Relaxed structures from a DFT study of As on Si's site at the double Shockley stacking fault (6,2) on (0001) in SiC (P63mc)

They can include metastable forms and reference structures, such as a clean host or a free molecule. Learned potentials proposed many of the starting structures, and made any amorphous part.

A guest at one site (AsC144Si143, charge +1), relaxed in r2SCAN:
288
Lattice="9.233 -5.3307 0 0 10.6614 0 -1.5388 0.8884 30.2153" pbc="T T T"
Si 4.617 -2.666 0.007
Si 7.694 -2.666 0.007
Si 0 0 0.007
Si 3.078 0 0.007
Si 6.156 0 0.007
Si 1.539 2.665 0.007
Si 4.617 2.665 0.007
Si 7.694 2.665 0.007
Si 0 5.33 0.007
Si 3.078 5.33 0.007
Si 6.156 5.33 0.007
Si 1.539 7.996 0.007
C 4.617 -2.666 1.895
C 7.694 -2.666 1.895
C 0 0 1.895
C 3.078 0 1.895
C 6.156 0 1.895
C 1.539 2.665 1.895
C 4.617 2.665 1.895
C 7.694 2.665 1.895
C 0 5.33 1.895
C 3.078 5.33 1.895
C 6.156 5.33 1.895
C 1.539 7.996 1.895
Si 7.694 -4.443 2.524
Si 3.078 -1.777 2.524
Si 6.155 -1.777 2.524
Si 1.539 0.888 2.524
Si 4.617 0.888 2.524
Si 7.694 0.888 2.524
Si 0 3.553 2.524
Si 3.078 3.554 2.524
Si 6.156 3.553 2.524
Si 1.539 6.219 2.524
Si 4.617 6.219 2.524
Si 0 8.884 2.524
C 7.694 -4.442 4.42
C 3.078 -1.777 4.42
C 6.155 -1.777 4.42
C 1.539 0.888 4.42
C 4.617 0.888 4.42
C 7.694 0.888 4.42
C 0 3.554 4.42
C 3.078 3.554 4.42
C 6.155 3.554 4.42
C 1.539 6.219 4.42
C 4.617 6.219 4.42
C 0 8.884 4.42
Si 4.617 -2.666 5.04
Si 7.694 -2.665 5.04
Si 0 0 5.04
Si 3.078 0 5.04
Si 6.155 0 5.04
Si 1.539 2.665 5.04
Si 4.617 2.665 5.04
Si 7.694 2.665 5.04
Si 0 5.331 5.04
Si 3.078 5.331 5.04
Si 6.155 5.33 5.04
Si 1.539 7.996 5.04
C 4.616 -2.666 6.932
C 7.694 -2.665 6.932
C 0 0 6.932
C 3.078 0 6.932
C 6.155 0 6.932
C 1.539 2.665 6.932
C 4.617 2.665 6.932
C 7.694 2.665 6.932
C 0 5.331 6.932
C 3.078 5.331 6.932
C 6.155 5.33 6.932
C 1.539 7.996 6.932
Si 6.155 -3.554 7.557
Si 1.539 -0.889 7.557
Si 4.617 -0.889 7.557
Si 7.694 -0.888 7.557
Si 0 1.777 7.556
Si 3.078 1.777 7.557
Si 6.155 1.777 7.558
Si 1.539 4.442 7.557
Si 4.616 4.442 7.557
Si 7.694 4.442 7.557
Si 0 7.108 7.557
Si 3.078 7.107 7.558
C 6.155 -3.554 9.457
C 1.539 -0.889 9.457
C 4.617 -0.889 9.457
C 7.694 -0.888 9.457
C 0 1.777 9.456
C 3.078 1.776 9.457
C 6.155 1.777 9.457
C 1.539 4.443 9.457
C 4.616 4.441 9.457
C 7.694 4.442 9.457
C 0 7.108 9.457
C 3.078 7.107 9.457
Si 4.616 -2.666 10.075
Si 7.693 -2.665 10.069
Si 3.079 -0.001 10.071
Si 6.155 0 10.075
Si 1.54 2.666 10.069
Si 4.617 2.665 10.075
Si 7.694 2.665 10.075
Si 0 5.332 10.071
Si 3.078 5.331 10.075
Si 6.154 5.329 10.071
Si 1.539 7.995 10.075
Si 0 10.66 10.069
C 4.617 -2.666 11.97
C 7.693 -2.665 11.969
C 3.081 -0.002 11.97
C 6.156 -0.001 11.97
C 1.54 2.665 11.969
C 4.616 2.665 11.97
C 7.694 2.665 11.97
C 0 5.334 11.97
C 3.078 5.33 11.97
C 6.152 5.328 11.97
C 1.539 7.996 11.97
C 0 10.66 11.969
Si 6.152 -1.775 12.592
Si 1.544 0.885 12.564
Si 4.619 0.889 12.592
Si 7.692 0.889 12.592
Si 0 3.559 12.564
Si 3.081 3.555 12.592
Si 6.155 3.551 12.592
Si 1.541 6.22 12.592
Si 4.614 6.22 12.592
Si 7.689 6.216 12.564
Si 0 8.88 12.592
Si 3.078 8.882 12.592
C 3.08 -1.778 14.486
C 6.154 -1.777 14.487
C 1.572 0.869 14.474
C 4.619 0.886 14.486
C 7.695 0.89 14.486
C 0 3.591 14.474
C 3.079 3.554 14.487
C 6.153 3.552 14.486
C 1.539 6.221 14.486
C 4.615 6.217 14.486
C 7.661 6.2 14.474
C 0 8.883 14.487
Si 4.614 -0.888 15.12
Si 7.671 -0.871 15.124
As 0 1.776 15.117
Si 3.105 1.787 15.124
Si 6.156 1.776 15.118
Si 4.619 4.443 15.12
Si 7.69 4.413 15.124
Si 1.562 4.46 15.124
Si 0 7.104 15.12
Si 3.078 7.107 15.118
Si 6.128 7.118 15.124
Si 1.543 9.743 15.124
C 6.155 -3.554 17.005
C 4.616 -0.889 17.005
C 7.694 -0.888 17.005
C 0 1.776 17.045
C 3.079 1.777 17.005
C 6.156 1.776 17.004
C 1.54 4.442 17.005
C 4.618 4.442 17.005
C 7.694 4.44 17.005
C 0 7.106 17.005
C 3.078 7.107 17.004
C 1.539 9.771 17.005
Si 4.612 -2.664 17.641
Si 3.08 -0.002 17.641
Si 6.151 0.002 17.641
Si 4.622 2.667 17.641
Si 7.694 2.659 17.641
Si 0 5.332 17.641
Si 3.082 5.333 17.641
Si 6.154 5.329 17.641
Si 1.539 7.99 17.641
Si 7.671 -2.653 17.653
Si 1.562 2.678 17.653
Si 0 10.634 17.653
C 4.617 -2.666 19.522
C 7.695 -2.666 19.525
C 0 0 19.525
C 3.078 -0.001 19.521
C 6.156 -0.001 19.522
C 1.539 2.664 19.525
C 4.617 2.665 19.521
C 7.695 2.664 19.522
C 0 5.33 19.521
C 3.078 5.33 19.522
C 6.156 5.33 19.521
C 1.539 7.995 19.522
Si 3.078 -1.778 20.155
Si 6.153 -1.776 20.157
Si 1.542 0.886 20.157
Si 4.617 0.888 20.155
Si 7.694 0.888 20.155
Si 0 3.556 20.157
Si 3.081 3.555 20.157
Si 6.156 3.553 20.155
Si 1.54 6.218 20.155
Si 4.617 6.219 20.155
Si 7.692 6.217 20.157
Si 0 8.88 20.157
C 7.695 -4.443 22.036
C 3.078 -1.778 22.036
C 6.156 -1.778 22.036
C 1.539 0.888 22.036
C 4.617 0.888 22.036
C 7.695 0.888 22.036
C 0 3.553 22.036
C 3.078 3.553 22.036
C 6.156 3.553 22.036
C 1.539 6.218 22.036
C 4.617 6.218 22.036
C 0 8.884 22.036
Si 6.155 -3.555 22.673
Si 1.54 -0.889 22.673
Si 4.617 -0.889 22.673
Si 7.694 -0.889 22.673
Si 0 1.776 22.673
Si 3.078 1.776 22.673
Si 6.156 1.776 22.673
Si 1.539 4.442 22.673
Si 4.617 4.442 22.673
Si 7.694 4.441 22.673
Si 0 7.106 22.673
Si 3.078 7.107 22.673
C 6.156 -3.554 24.561
C 1.539 -0.889 24.561
C 4.617 -0.889 24.561
C 7.695 -0.889 24.561
C 0 1.776 24.561
C 3.078 1.776 24.561
C 6.156 1.776 24.561
C 1.539 4.442 24.561
C 4.617 4.442 24.561
C 7.695 4.442 24.561
C 0 7.107 24.561
C 3.078 7.107 24.561
Si 7.695 -4.443 25.19
Si 3.078 -1.778 25.189
Si 6.156 -1.778 25.189
Si 1.539 0.888 25.19
Si 4.617 0.888 25.189
Si 7.695 0.888 25.189
Si 0 3.553 25.19
Si 3.078 3.553 25.19
Si 6.156 3.553 25.189
Si 1.539 6.219 25.189
Si 4.617 6.218 25.189
Si 0 8.884 25.19
C 7.695 -4.443 27.073
C 3.078 -1.777 27.073
C 6.156 -1.777 27.073
C 1.539 0.888 27.073
C 4.617 0.888 27.073
C 7.695 0.888 27.073
C 0 3.553 27.073
C 3.078 3.553 27.073
C 6.156 3.553 27.073
C 1.539 6.219 27.073
C 4.617 6.219 27.073
C 0 8.884 27.073
Si 4.617 -2.666 27.706
Si 7.695 -2.666 27.706
Si 0 0 27.706
Si 3.078 -0.001 27.706
Si 6.156 0 27.706
Si 1.539 2.665 27.706
Si 4.617 2.665 27.706
Si 7.695 2.665 27.706
Si 0 5.33 27.706
Si 3.078 5.33 27.706
Si 6.156 5.33 27.706
Si 1.539 7.996 27.706
C 4.617 -2.666 29.598
C 7.694 -2.666 29.598
C 0 0 29.598
C 3.078 0 29.598
C 6.156 0 29.598
C 1.539 2.665 29.598
C 4.617 2.665 29.598
C 7.694 2.665 29.598
C 0 5.33 29.598
C 3.078 5.33 29.598
C 6.156 5.33 29.598
C 1.539 7.996 29.598

A guest at one site (AsC144Si143, charge +1), relaxed in r2SCAN:
288
Lattice="9.233 -5.3307 0 0 10.6614 0 -1.5388 0.8884 30.2153" pbc="T T T"
Si 4.617 -2.666 0.009
Si 7.695 -2.666 0.009
Si 0.001 -0.001 0.009
Si 3.078 -0.001 0.01
Si 6.156 -0.001 0.009
Si 1.539 2.665 0.01
Si 4.617 2.665 0.01
Si 7.695 2.665 0.009
Si 0 5.33 0.009
Si 3.078 5.33 0.009
Si 6.156 5.33 0.009
Si 1.539 7.995 0.009
C 4.617 -2.666 1.895
C 7.695 -2.666 1.895
C 0.001 -0.001 1.895
C 3.078 -0.001 1.895
C 6.156 -0.001 1.895
C 1.539 2.665 1.895
C 4.617 2.665 1.895
C 7.695 2.665 1.895
C 0.001 5.33 1.895
C 3.078 5.33 1.895
C 6.156 5.33 1.895
C 1.539 7.995 1.895
Si 7.695 -4.443 2.526
Si 3.078 -1.778 2.526
Si 6.156 -1.778 2.526
Si 1.539 0.888 2.526
Si 4.617 0.888 2.526
Si 7.695 0.888 2.526
Si 0.001 3.553 2.526
Si 3.078 3.553 2.526
Si 6.156 3.553 2.526
Si 1.539 6.218 2.526
Si 4.617 6.218 2.526
Si 0.001 8.884 2.526
C 7.695 -4.443 4.42
C 3.078 -1.778 4.42
C 6.156 -1.778 4.42
C 1.539 0.888 4.42
C 4.617 0.888 4.42
C 7.695 0.888 4.42
C 0.001 3.553 4.42
C 3.078 3.553 4.42
C 6.156 3.553 4.42
C 1.539 6.218 4.42
C 4.617 6.218 4.42
C 0.001 8.884 4.42
Si 4.617 -2.666 5.042
Si 7.695 -2.666 5.042
Si 0.001 -0.001 5.042
Si 3.078 -0.001 5.042
Si 6.156 -0.001 5.042
Si 1.539 2.665 5.042
Si 4.617 2.665 5.042
Si 7.695 2.665 5.042
Si 0.001 5.33 5.042
Si 3.078 5.33 5.042
Si 6.156 5.33 5.042
Si 1.539 7.995 5.042
C 4.617 -2.666 6.932
C 7.695 -2.666 6.932
C 0.001 -0.001 6.932
C 3.078 -0.001 6.932
C 6.156 -0.001 6.932
C 1.539 2.665 6.932
C 4.617 2.665 6.932
C 7.695 2.665 6.932
C 0.001 5.33 6.932
C 3.078 5.33 6.932
C 6.156 5.33 6.932
C 1.539 7.995 6.932
Si 6.156 -3.555 7.559
Si 1.539 -0.889 7.559
Si 4.617 -0.889 7.559
Si 7.695 -0.889 7.559
Si 0.001 1.776 7.559
Si 3.078 1.776 7.559
Si 6.156 1.776 7.559
Si 1.54 4.442 7.559
Si 4.617 4.442 7.559
Si 7.695 4.441 7.559
Si 0.001 7.107 7.559
Si 3.078 7.107 7.559
C 6.156 -3.555 9.457
C 1.54 -0.889 9.457
C 4.617 -0.889 9.457
C 7.695 -0.889 9.457
C 0.001 1.776 9.457
C 3.079 1.776 9.457
C 6.156 1.776 9.457
C 1.54 4.442 9.457
C 4.617 4.442 9.457
C 7.695 4.441 9.457
C 0.001 7.107 9.457
C 3.078 7.107 9.457
Si 4.617 -2.666 10.076
Si 7.694 -2.666 10.075
Si 0 -0.001 10.075
Si 3.079 -0.001 10.075
Si 6.156 -0.001 10.075
Si 1.54 2.665 10.074
Si 4.618 2.665 10.074
Si 7.695 2.665 10.076
Si 0.001 5.33 10.075
Si 3.078 5.33 10.075
Si 6.156 5.33 10.075
Si 1.54 7.995 10.075
C 4.617 -2.666 11.97
C 7.694 -2.666 11.97
C 0 -0.001 11.97
C 3.079 -0.001 11.97
C 6.157 -0.001 11.97
C 1.539 2.665 11.969
C 4.618 2.664 11.97
C 7.695 2.665 11.97
C 0.001 5.331 11.97
C 3.078 5.331 11.97
C 6.155 5.33 11.97
C 1.539 7.996 11.97
Si 3.079 -1.778 12.59
Si 6.155 -1.778 12.59
Si 1.539 0.887 12.584
Si 4.619 0.887 12.587
Si 7.695 0.888 12.59
Si 0 3.554 12.584
Si 3.079 3.554 12.584
Si 6.156 3.553 12.59
Si 1.539 6.22 12.587
Si 4.617 6.219 12.59
Si 7.693 6.218 12.587
Si 0 8.883 12.59
C 3.078 -1.777 14.486
C 6.156 -1.778 14.486
C 1.539 0.887 14.485
C 4.62 0.886 14.486
C 7.695 0.888 14.486
C 0 3.554 14.485
C 3.079 3.554 14.485
C 6.156 3.553 14.486
C 1.539 6.222 14.486
C 4.617 6.219 14.486
C 7.692 6.217 14.485
C 0 8.884 14.486
Si 6.154 -3.553 15.107
Si 4.617 -0.892 15.107
Si 7.691 -0.887 15.107
Si -0.004 1.774 15.079
Si 3.083 1.773 15.08
Si 6.158 1.777 15.107
Si 1.539 4.447 15.08
Si 4.621 4.444 15.107
Si 7.695 4.439 15.107
Si -0.002 7.108 15.107
Si 3.08 7.108 15.107
Si 1.539 9.768 15.107
C 4.619 -0.89 17.001
C 7.693 -0.888 17.002
C -0.033 1.758 16.989
C 3.111 1.757 16.989
C 6.158 1.775 17.001
C 4.618 4.443 17.002
C 7.692 4.441 17.001
C 1.539 4.48 16.989
C 0.001 7.109 17.001
C 3.078 7.109 17.001
C 6.154 7.106 17.001
C 1.539 9.771 17.002
Si 4.617 -2.666 17.633
Si 7.667 -2.655 17.639
Si 3.082 -0.029 17.64
Si 6.153 0.001 17.635
As 1.539 2.665 17.632
Si 4.644 2.676 17.639
Si 7.695 2.665 17.634
Si -0.023 5.348 17.64
Si 3.101 5.348 17.64
Si 6.158 5.332 17.635
Si 1.539 7.993 17.635
Si -0.004 10.632 17.64
C 4.617 -2.666 19.519
C 7.693 -2.665 19.52
C 3.078 -0.001 19.52
C 6.155 0 19.52
C 4.618 2.665 19.52
C 7.695 2.665 19.519
C -0.001 5.331 19.52
C 3.079 5.331 19.52
C 6.157 5.331 19.52
C 1.539 7.995 19.52
C 0 10.66 19.52
C 1.539 2.665 19.56
Si 6.151 -1.775 20.155
Si 1.539 0.861 20.168
Si 4.619 0.887 20.155
Si 7.69 0.891 20.155
Si -0.023 3.567 20.168
Si 3.101 3.567 20.167
Si 6.16 3.556 20.155
Si 1.539 6.221 20.155
Si 4.621 6.222 20.155
Si 7.692 6.218 20.155
Si 0 8.879 20.155
Si 3.078 8.879 20.155
C 7.695 -4.442 22.035
C 3.078 -1.777 22.035
C 6.156 -1.777 22.035
C 1.539 0.889 22.038
C 4.617 0.888 22.035
C 7.694 0.888 22.035
C 0.001 3.553 22.038
C 3.078 3.553 22.038
C 6.156 3.554 22.035
C 1.539 6.219 22.035
C 4.617 6.219 22.035
C 0 8.884 22.035
Si 6.156 -3.554 22.674
Si 4.617 -0.889 22.674
Si 7.691 -0.887 22.676
Si -0.002 1.775 22.676
Si 3.08 1.775 22.676
Si 6.156 1.777 22.674
Si 1.539 4.445 22.676
Si 4.62 4.444 22.676
Si 7.695 4.442 22.674
Si 0 7.107 22.674
Si 3.078 7.107 22.674
Si 1.539 9.769 22.676
C 6.156 -3.554 24.561
C 1.539 -0.889 24.561
C 4.617 -0.889 24.561
C 7.695 -0.889 24.561
C 0 1.776 24.561
C 3.078 1.776 24.561
C 6.156 1.776 24.561
C 1.539 4.442 24.561
C 4.617 4.442 24.561
C 7.694 4.442 24.561
C 0 7.107 24.561
C 3.078 7.107 24.561
Si 7.694 -4.443 25.192
Si 3.078 -1.777 25.192
Si 6.155 -1.778 25.192
Si 1.539 0.888 25.192
Si 4.617 0.888 25.192
Si 7.695 0.888 25.192
Si 0 3.553 25.192
Si 3.078 3.553 25.192
Si 6.156 3.553 25.192
Si 1.539 6.219 25.192
Si 4.617 6.219 25.192
Si 0 8.884 25.192
C 7.695 -4.443 27.073
C 3.078 -1.777 27.073
C 6.156 -1.777 27.073
C 1.539 0.888 27.073
C 4.617 0.888 27.073
C 7.695 0.888 27.073
C 0 3.553 27.073
C 3.078 3.553 27.073
C 6.156 3.553 27.073
C 1.539 6.219 27.073
C 4.617 6.219 27.073
C 0 8.884 27.073
Si 4.617 -2.666 27.709
Si 7.695 -2.666 27.709
Si 0 -0.001 27.709
Si 3.078 -0.001 27.709
Si 6.156 -0.001 27.709
Si 1.539 2.665 27.709
Si 4.617 2.665 27.709
Si 7.695 2.665 27.709
Si 0 5.33 27.709
Si 3.078 5.33 27.709
Si 6.156 5.33 27.709
Si 1.539 7.995 27.709
C 4.617 -2.666 29.598
C 7.695 -2.666 29.598
C 0.001 -0.001 29.598
C 3.078 -0.001 29.598
C 6.156 -0.001 29.598
C 1.539 2.665 29.598
C 4.617 2.665 29.598
C 7.695 2.665 29.598
C 0 5.33 29.598
C 3.078 5.33 29.598
C 6.156 5.33 29.598
C 1.539 7.995 29.598

A guest at one site (AsC144Si143, charge +1), relaxed in r2SCAN:
288
Lattice="9.233 -5.3307 0 0 10.6614 0 -1.5388 0.8884 30.2153" pbc="T T T"
Si 4.616 -2.666 0.005
Si 7.694 -2.666 0.005
Si 0 0 0.005
Si 3.078 0 0.005
Si 6.155 0 0.005
Si 1.539 2.665 0.005
Si 4.616 2.665 0.005
Si 7.694 2.665 0.005
Si 0 5.33 0.005
Si 3.078 5.33 0.005
Si 6.155 5.33 0.005
Si 1.539 7.996 0.005
C 4.616 -2.666 1.895
C 7.694 -2.666 1.895
C 0 0 1.895
C 3.078 0 1.895
C 6.155 0 1.895
C 1.539 2.665 1.895
C 4.617 2.665 1.895
C 7.694 2.665 1.895
C 0 5.33 1.895
C 3.078 5.33 1.895
C 6.155 5.33 1.895
C 1.539 7.996 1.895
Si 7.694 -4.443 2.522
Si 3.078 -1.777 2.522
Si 6.155 -1.777 2.522
Si 1.539 0.888 2.522
Si 4.617 0.888 2.522
Si 7.694 0.888 2.522
Si 0 3.553 2.522
Si 3.078 3.553 2.522
Si 6.155 3.553 2.522
Si 1.539 6.219 2.522
Si 4.616 6.219 2.522
Si 0 8.884 2.522
C 7.694 -4.443 4.42
C 3.078 -1.777 4.42
C 6.155 -1.777 4.42
C 1.539 0.888 4.42
C 4.617 0.888 4.42
C 7.694 0.888 4.42
C 0 3.554 4.42
C 3.078 3.554 4.42
C 6.155 3.553 4.42
C 1.539 6.219 4.42
C 4.616 6.219 4.42
C 0 8.884 4.42
Si 4.617 -2.666 5.038
Si 7.694 -2.666 5.037
Si 0 -0.001 5.037
Si 3.078 -0.001 5.037
Si 6.156 0 5.038
Si 1.539 2.665 5.037
Si 4.617 2.665 5.037
Si 7.694 2.665 5.038
Si 0 5.331 5.038
Si 3.078 5.331 5.038
Si 6.155 5.33 5.038
Si 1.539 7.995 5.037
C 4.617 -2.666 6.932
C 7.694 -2.665 6.932
C -0.001 -0.001 6.932
C 3.078 -0.001 6.932
C 6.156 0 6.932
C 1.539 2.666 6.932
C 4.617 2.665 6.932
C 7.694 2.665 6.932
C 0 5.331 6.932
C 3.078 5.331 6.932
C 6.155 5.33 6.932
C 1.539 7.995 6.932
Si 6.155 -3.554 7.557
Si 4.619 -0.89 7.554
Si 7.694 -0.889 7.557
Si -0.001 1.777 7.551
Si 3.079 1.777 7.551
Si 6.155 1.776 7.557
Si 1.539 4.444 7.554
Si 4.616 4.442 7.557
Si 7.692 4.441 7.553
Si 0 7.107 7.557
Si 3.078 7.107 7.557
Si 1.539 9.771 7.551
C 6.155 -3.554 9.457
C 4.62 -0.891 9.457
C 7.694 -0.889 9.457
C -0.001 1.777 9.456
C 3.078 1.777 9.456
C 6.155 1.776 9.457
C 1.539 4.446 9.457
C 4.616 4.442 9.457
C 7.691 4.44 9.457
C 0 7.107 9.457
C 3.078 7.107 9.457
C 1.539 9.772 9.456
Si 3.082 -0.003 10.047
Si 1.539 2.671 10.047
Si -0.005 10.658 10.047
Si 7.691 -2.664 10.076
Si 6.157 0.001 10.076
Si 4.62 2.667 10.076
Si 7.694 2.663 10.076
Si -0.002 5.332 10.076
Si 3.08 5.332 10.076
Si 6.153 5.331 10.076
Si 1.539 7.992 10.076
Si 4.617 7.993 10.076
C 4.619 -2.666 11.97
C 7.693 -2.665 11.971
C 3.11 -0.019 11.957
C 6.157 -0.002 11.97
C 1.539 2.703 11.957
C 4.618 2.666 11.971
C 7.692 2.664 11.97
C 0 5.333 11.97
C 3.077 5.333 11.97
C 6.153 5.329 11.97
C 1.539 7.994 11.971
C -0.033 10.642 11.957
Si 6.153 -1.776 12.604
As 1.539 0.888 12.601
Si 4.643 0.899 12.608
Si 7.694 0.888 12.603
Si -0.023 3.571 12.608
Si 3.1 3.571 12.608
Si 6.158 3.555 12.604
Si 1.539 6.216 12.604
Si 4.616 6.219 12.603
Si 7.667 6.23 12.608
Si -0.004 8.855 12.608
Si 3.082 8.855 12.608
C 7.693 -4.442 14.489
C 6.154 -1.777 14.489
C 1.539 0.888 14.529
C 4.617 0.888 14.489
C 7.694 0.888 14.488
C -0.001 3.554 14.489
C 3.078 3.554 14.489
C 6.156 3.554 14.489
C 1.539 6.218 14.489
C 4.616 6.219 14.488
C -0.001 8.883 14.489
C 3.078 8.883 14.489
Si 6.15 -3.552 15.125
Si 4.618 -0.89 15.125
Si 7.69 -0.886 15.125
Si -0.023 1.79 15.137
Si 3.101 1.79 15.137
Si 6.16 1.779 15.125
Si 1.539 4.444 15.125
Si 4.621 4.445 15.125
Si 7.692 4.441 15.125
Si -0.001 7.102 15.125
Si 3.078 7.102 15.125
Si 1.539 9.746 15.137
C 6.155 -3.554 17.006
C 1.539 -0.888 17.009
C 4.616 -0.889 17.006
C 7.694 -0.889 17.006
C 0 1.776 17.009
C 3.077 1.776 17.009
C 6.155 1.777 17.006
C 1.539 4.442 17.006
C 4.616 4.442 17.006
C 7.694 4.442 17.006
C 0 7.107 17.006
C 3.077 7.107 17.006
Si 4.616 -2.666 17.64
Si 7.691 -2.664 17.642
Si 3.08 -0.002 17.642
Si 6.155 0 17.64
Si 1.539 2.668 17.642
Si 4.619 2.667 17.642
Si 7.694 2.665 17.64
Si -0.001 5.33 17.64
Si 3.078 5.33 17.64
Si 6.155 5.331 17.64
Si 1.539 7.992 17.642
Si -0.003 10.66 17.642
C 4.616 -2.666 19.521
C 7.694 -2.666 19.522
C 0 0 19.522
C 3.078 0 19.522
C 6.155 0 19.521
C 1.539 2.665 19.522
C 4.616 2.665 19.522
C 7.694 2.665 19.521
C 0 5.33 19.521
C 3.077 5.33 19.521
C 6.155 5.33 19.521
C 1.539 7.996 19.522
Si 7.694 -4.443 20.154
Si 3.078 -1.778 20.154
Si 6.155 -1.777 20.154
Si 1.539 0.888 20.154
Si 4.617 0.888 20.154
Si 7.694 0.888 20.153
Si 0 3.554 20.154
Si 3.078 3.554 20.154
Si 6.156 3.554 20.154
Si 1.539 6.218 20.154
Si 4.616 6.219 20.153
Si 0 8.884 20.154
C 7.694 -4.443 22.036
C 3.078 -1.777 22.036
C 6.155 -1.777 22.036
C 1.539 0.888 22.035
C 4.616 0.888 22.036
C 7.694 0.888 22.035
C 0 3.553 22.036
C 3.078 3.553 22.036
C 6.155 3.553 22.036
C 1.539 6.219 22.036
C 4.616 6.219 22.035
C 0 8.884 22.036
Si 6.155 -3.554 22.671
Si 1.539 -0.889 22.671
Si 4.616 -0.889 22.671
Si 7.694 -0.889 22.671
Si 0 1.776 22.671
Si 3.078 1.776 22.671
Si 6.155 1.776 22.671
Si 1.539 4.442 22.671
Si 4.616 4.442 22.671
Si 7.694 4.442 22.671
Si 0 7.107 22.671
Si 3.078 7.107 22.671
C 6.155 -3.554 24.561
C 1.539 -0.889 24.561
C 4.616 -0.889 24.561
C 7.694 -0.889 24.561
C 0 1.776 24.561
C 3.078 1.776 24.561
C 6.155 1.776 24.561
C 1.539 4.442 24.561
C 4.616 4.442 24.561
C 7.694 4.442 24.561
C 0 7.107 24.561
C 3.078 7.107 24.561
Si 7.694 -4.443 25.187
Si 3.078 -1.777 25.187
Si 6.155 -1.777 25.187
Si 1.539 0.888 25.187
Si 4.616 0.888 25.187
Si 7.694 0.888 25.187
Si 0 3.553 25.187
Si 3.078 3.553 25.187
Si 6.155 3.553 25.187
Si 1.539 6.219 25.187
Si 4.616 6.219 25.187
Si 0 8.884 25.187
C 7.694 -4.443 27.073
C 3.078 -1.777 27.073
C 6.155 -1.777 27.073
C 1.539 0.888 27.073
C 4.616 0.888 27.073
C 7.694 0.888 27.073
C 0 3.553 27.073
C 3.078 3.553 27.073
C 6.155 3.553 27.073
C 1.539 6.219 27.073
C 4.616 6.219 27.073
C 0 8.884 27.073
Si 4.616 -2.666 27.704
Si 7.694 -2.666 27.704
Si 0 0 27.704
Si 3.078 0 27.704
Si 6.155 0 27.704
Si 1.539 2.665 27.704
Si 4.616 2.665 27.704
Si 7.694 2.665 27.704
Si 0 5.33 27.704
Si 3.078 5.33 27.704
Si 6.155 5.33 27.704
Si 1.539 7.996 27.704
C 4.616 -2.666 29.598
C 7.694 -2.666 29.598
C 0 0 29.598
C 3.078 0 29.598
C 6.155 0 29.598
C 1.539 2.665 29.598
C 4.616 2.665 29.598
C 7.694 2.665 29.598
C 0 5.33 29.598
C 3.078 5.33 29.598
C 6.155 5.33 29.598
C 1.539 7.996 29.598
